Relaxed structures from a DFT study of interstitial H in amorphous InGaZnO4 of low density (5.24 g/cm³)

They can include metastable forms and reference structures, such as a clean host or a free molecule. Learned potentials proposed many of the starting structures, and made any amorphous part.

A periodic cell (24 Ga, 1 H, 24 In, 96 O and 24 Zn atoms, charge -1), relaxed in HSE06:
169
Lattice="13.3354 0 0 0 13.3354 0 0 0 13.3354" pbc="T T T"
Ga 11.058 1.233 0.088
O 4.57 3.373 0.233
O 13.103 5.109 0.205
O 6.181 8.932 0.173
In 12.824 9.661 0.226
O 6.641 0.53 0.436
O 9.303 1.833 0.36
In 1.051 6.631 0.532
O 4.469 11.27 0.532
Ga 8.989 3.621 0.608
Ga 5.586 4.925 0.554
O 3.066 6.906 0.634
Zn 7.347 7.368 0.57
Zn 4.952 13.055 0.705
O 10.856 9.933 0.801
Zn 0.099 3.393 0.889
Zn 6.071 2.275 1.036
O 7.168 3.939 1.011
Ga 1.944 0.856 1.247
O 1.777 2.665 1.414
O 8.72 12.363 1.444
O 11.456 0.172 1.589
O 0.052 8.157 1.555
In 5.569 10.018 1.785
O 3.633 0.499 1.857
In 10.627 11.598 1.937
In 3.356 3.722 2.132
O 12.086 2.85 2.224
O 4.841 5.215 2.236
O 9.527 4.265 2.268
O 7.614 6.708 2.371
O 12.866 10.72 2.364
O 0.702 0.297 2.546
O 3.998 8.854 2.483
In 7.438 0.035 2.674
O 1.978 5.345 2.663
In 3.603 6.821 2.744
Ga 12.405 1.167 2.816
Zn 7.706 4.827 2.857
O 2.393 11.362 2.943
O 6.235 1.679 2.952
O 5.862 11.932 2.961
Ga 11.093 4.122 3.187
Ga 13.156 9.005 3.166
Ga 0.676 11.892 3.179
O 12.356 5.496 3.346
O 6.811 9.323 3.349
Ga 2.94 9.732 3.679
In 3.962 12.613 3.657
Ga 0.696 4.896 3.902
Ga 7.493 7.7 3.906
O 10.317 11.319 3.955
O 3.987 3.066 4.068
O 1.412 8.851 4.085
O 6.91 4.066 4.447
O 11.948 8.503 4.397
O 11.885 1.016 4.537
Ga 5.771 2.646 4.461
O 0.777 3.143 4.463
O 8.097 0.156 4.728
O 3.515 7.197 4.827
Zn 10.367 9.552 4.844
O 4.106 10.614 4.8
In 6.407 10.727 4.817
O 10.963 3.689 4.931
Zn 12.124 6.641 4.914
O 9.019 8.123 4.859
O 2.861 0.329 4.986
O 0.172 11.876 4.951
In 2.495 2.296 5.248
O 6.553 6.723 5.231
Ga 9.411 12.289 5.24
Zn 12.474 2.649 5.528
O 0.694 5.833 5.518
Zn 1.757 7.56 5.597
Ga 12.346 13.069 5.729
O 8.281 10.965 5.777
Ga 7.179 5.079 5.955
O 8.954 5.426 6.042
O 5.618 12.335 5.95
Zn 1.674 12.591 6.037
Ga 6.849 0.314 6.249
O 5.926 1.925 6.183
In 4.943 7.641 6.29
Ga 9.379 7.152 6.389
O 6.146 9.437 6.492
O 10.753 12.601 6.485
Zn 10.597 4.484 6.633
O 11.189 6.725 6.635
O 0.276 0.561 6.803
O 10.372 9.498 6.962
In 4.305 10.789 6.969
O 2.025 2.83 7.147
Zn 0.859 4.528 7.063
O 0.85 8.247 7.156
O 12.498 3.498 7.311
In 8.084 9.717 7.398
O 2.393 11.527 7.365
O 3.619 8.786 7.452
O 6.999 4.282 7.629
In 12.121 8.368 7.604
O 7.801 0.051 7.79
O 8.329 7.715 7.803
Zn 11.03 11.187 7.771
O 5.223 6.337 7.897
Zn 1.315 10.111 7.99
Ga 1.126 1.528 8.143
O 10.054 3.736 8.342
O 12.698 10.317 8.329
H 2.444 12.812 8.425
In 5.818 2.616 8.531
O 1.708 5.287 8.629
O 2.377 0.368 8.86
Ga 8.403 4.184 8.923
O 4.877 10.883 8.936
Ga 11.771 3.049 9.021
In 6.856 6.83 9.015
In 1.524 7.352 9.008
In 8.929 1.108 9.144
Zn 3.875 5.415 9.109
O 5.359 0.664 9.199
O 7.939 10.708 9.196
O 12.771 7.48 9.392
O 10.903 1.432 9.48
In 4.162 8.925 9.545
In 6.375 12.208 9.471
O 0.25 2.171 9.606
O 7.663 2.638 9.596
O 10.717 11.765 9.62
O 4.505 3.718 9.714
O 1.916 9.36 9.699
O 8.195 5.65 9.992
O 3.325 7.015 10.021
Zn 0.946 4.213 10.051
O 12.307 4.347 10.233
O 6.155 8.359 10.162
Zn 12.435 10.719 10.227
Ga 9.12 11.483 10.381
In 3.703 0.724 10.508
Zn 11.628 0.042 10.594
O 8.189 13.113 10.661
O 13.266 12.383 10.778
Ga 12.334 7.708 11.126
O 6.009 11.322 11.434
O 3.088 12.156 11.369
Zn 3.675 3.116 11.526
O 1.809 3.576 11.623
Zn 9.149 6.248 11.589
Zn 1.862 9.175 11.621
O 11.758 9.445 11.56
In 7.063 9.471 11.645
Zn 0.666 2.007 11.674
O 11.068 6.638 11.779
O 3.832 9.221 11.768
O 8.771 10.713 11.983
Ga 1.316 12.239 11.95
In 11.653 4.638 12.136
Ga 4.322 10.978 12.069
O 0.564 7.795 12.151
O 10.543 13.254 12.248
O 8.52 7.934 12.388
O 9.614 4.525 12.52
Zn 9.956 9.255 12.598
O 12.29 2.448 12.739
Zn 4.47 7.682 12.837
O 1.105 10.612 12.766
In 8.473 13.228 12.829
O 1.278 0.496 12.899
O 5.914 6.339 12.888

A periodic cell (24 Ga, 24 In, 96 O and 24 Zn atoms), relaxed in r2SCAN:
168
Lattice="13.3354 0 0 0 13.3354 0 0 0 13.3354" pbc="T T T"
Ga 11.101 1.207 0.009
O 4.616 3.361 0.051
O 6.193 8.948 0.123
O 13.179 5.088 0.17
In 12.894 9.649 0.228
O 9.345 1.794 0.324
O 6.684 0.481 0.445
Ga 5.632 4.912 0.473
Zn 7.368 7.391 0.536
O 4.404 11.297 0.48
Ga 9.007 3.575 0.6
In 1.085 6.636 0.589
O 3.127 6.869 0.569
O 10.937 9.925 0.836
Zn 0.105 3.367 0.882
Zn 5.013 13.009 0.879
Zn 6.087 2.235 0.988
O 7.169 3.894 0.973
Ga 1.993 0.81 1.306
O 1.799 2.639 1.346
O 11.604 0.126 1.443
O 8.822 12.353 1.465
O 0.148 8.207 1.63
In 5.55 10.024 1.74
O 3.688 0.535 1.95
In 10.753 11.612 1.987
In 3.346 3.706 2.082
O 12.055 2.826 2.158
O 4.86 5.154 2.157
O 9.498 4.201 2.284
O 7.599 6.667 2.322
O 3.965 8.847 2.398
O 12.919 10.807 2.533
In 7.512 0.053 2.648
O 0.758 0.323 2.632
O 1.947 5.374 2.588
In 3.645 6.8 2.695
Ga 12.413 1.142 2.758
Zn 7.679 4.784 2.825
O 6.23 1.661 2.923
O 5.902 11.921 2.881
O 2.468 11.422 3.033
Ga 11.07 4.042 3.204
Ga 13.192 9.062 3.237
O 12.286 5.472 3.32
O 6.834 9.268 3.289
Ga 0.767 11.955 3.393
Ga 2.968 9.736 3.644
Ga 0.653 4.894 3.833
In 4.069 12.633 3.83
Ga 7.515 7.65 3.871
O 3.966 3.095 4.029
O 10.299 11.266 3.978
O 1.443 8.918 4.175
O 0.711 3.126 4.329
O 11.671 0.84 4.36
Ga 5.731 2.629 4.427
O 6.917 4.018 4.422
O 11.978 8.509 4.452
O 8.128 0.18 4.721
O 4.235 10.486 4.746
In 6.518 10.691 4.749
O 3.543 7.152 4.792
O 10.972 3.576 4.949
Zn 12.087 6.622 4.884
O 9.019 8.094 4.864
Zn 10.373 9.524 4.855
O 2.846 0.362 5.053
In 2.431 2.339 5.196
O 6.598 6.658 5.218
O 0.331 11.992 5.198
Ga 9.459 12.319 5.233
O 0.666 5.872 5.436
Zn 12.497 2.602 5.555
Zn 1.787 7.535 5.572
Ga 12.329 13.146 5.695
O 8.28 11.046 5.848
O 5.593 12.358 5.774
Ga 7.194 4.99 5.95
O 8.972 5.347 6.077
Ga 6.848 0.311 6.188
O 5.878 1.902 6.157
In 4.987 7.547 6.262
Ga 9.37 7.091 6.386
Zn 1.772 12.803 6.394
O 6.217 9.398 6.478
O 10.763 12.632 6.515
O 13.321 1.086 6.601
O 11.188 6.708 6.626
Zn 10.591 4.395 6.663
In 4.421 10.617 6.861
O 1.965 3.111 7.027
Zn 0.779 4.714 7.043
O 10.381 9.507 6.967
O 0.892 8.163 7.175
O 12.417 3.7 7.372
In 8.162 9.707 7.425
O 2.546 11.365 7.401
O 3.697 8.703 7.475
O 6.928 4.224 7.624
In 12.132 8.342 7.58
Zn 11.101 11.189 7.729
O 7.695 0.121 7.817
O 8.346 7.68 7.809
O 5.193 6.298 7.936
Zn 1.344 10.004 7.9
Ga 1.02 1.831 8.008
O 2.205 0.496 8.075
O 12.761 10.302 8.284
O 9.916 3.555 8.364
In 5.712 2.489 8.51
O 1.701 5.29 8.674
O 4.847 11.051 8.898
Ga 8.286 4.131 8.957
In 6.856 6.809 9.017
In 8.988 1.21 9.076
Ga 11.744 3.097 9.057
Zn 3.835 5.386 9.105
In 1.506 7.329 9.098
In 3.386 12.619 9.131
O 5.113 0.561 9.164
O 7.973 10.703 9.242
O 12.755 7.508 9.425
O 10.971 1.422 9.47
In 6.5 12.338 9.487
O 0.244 2.242 9.6
O 7.535 2.571 9.62
In 4.165 8.852 9.563
O 10.8 11.746 9.587
O 1.96 9.368 9.693
O 4.511 3.696 9.759
O 8.176 5.616 10.024
Zn 0.93 4.189 10.073
O 3.328 6.962 10.119
O 6.178 8.415 10.096
O 12.288 4.414 10.248
Zn 12.502 10.707 10.191
Ga 9.208 11.52 10.372
Zn 11.709 0.034 10.544
O 8.255 13.154 10.6
O 0.028 12.393 10.7
Ga 12.314 7.742 11.161
O 3.058 12.114 11.159
O 6.034 11.37 11.393
Zn 3.792 3.405 11.524
O 1.916 3.45 11.55
Zn 9.15 6.266 11.601
Zn 1.896 9.186 11.632
In 7.105 9.527 11.597
O 11.773 9.5 11.556
Zn 0.708 1.961 11.686
O 3.87 9.259 11.735
O 11.059 6.676 11.849
Ga 1.351 12.25 11.947
O 8.805 10.815 12.017
Ga 4.343 11.042 12.016
In 11.652 4.657 12.17
O 0.552 7.857 12.21
O 10.591 13.225 12.165
O 8.547 8 12.352
O 9.603 4.533 12.526
Zn 9.986 9.322 12.631
O 12.34 2.438 12.684
O 5.962 6.349 12.827
Zn 4.504 7.696 12.794
O 1.177 10.633 12.78
In 8.527 13.145 12.819
O 1.397 0.482 12.907
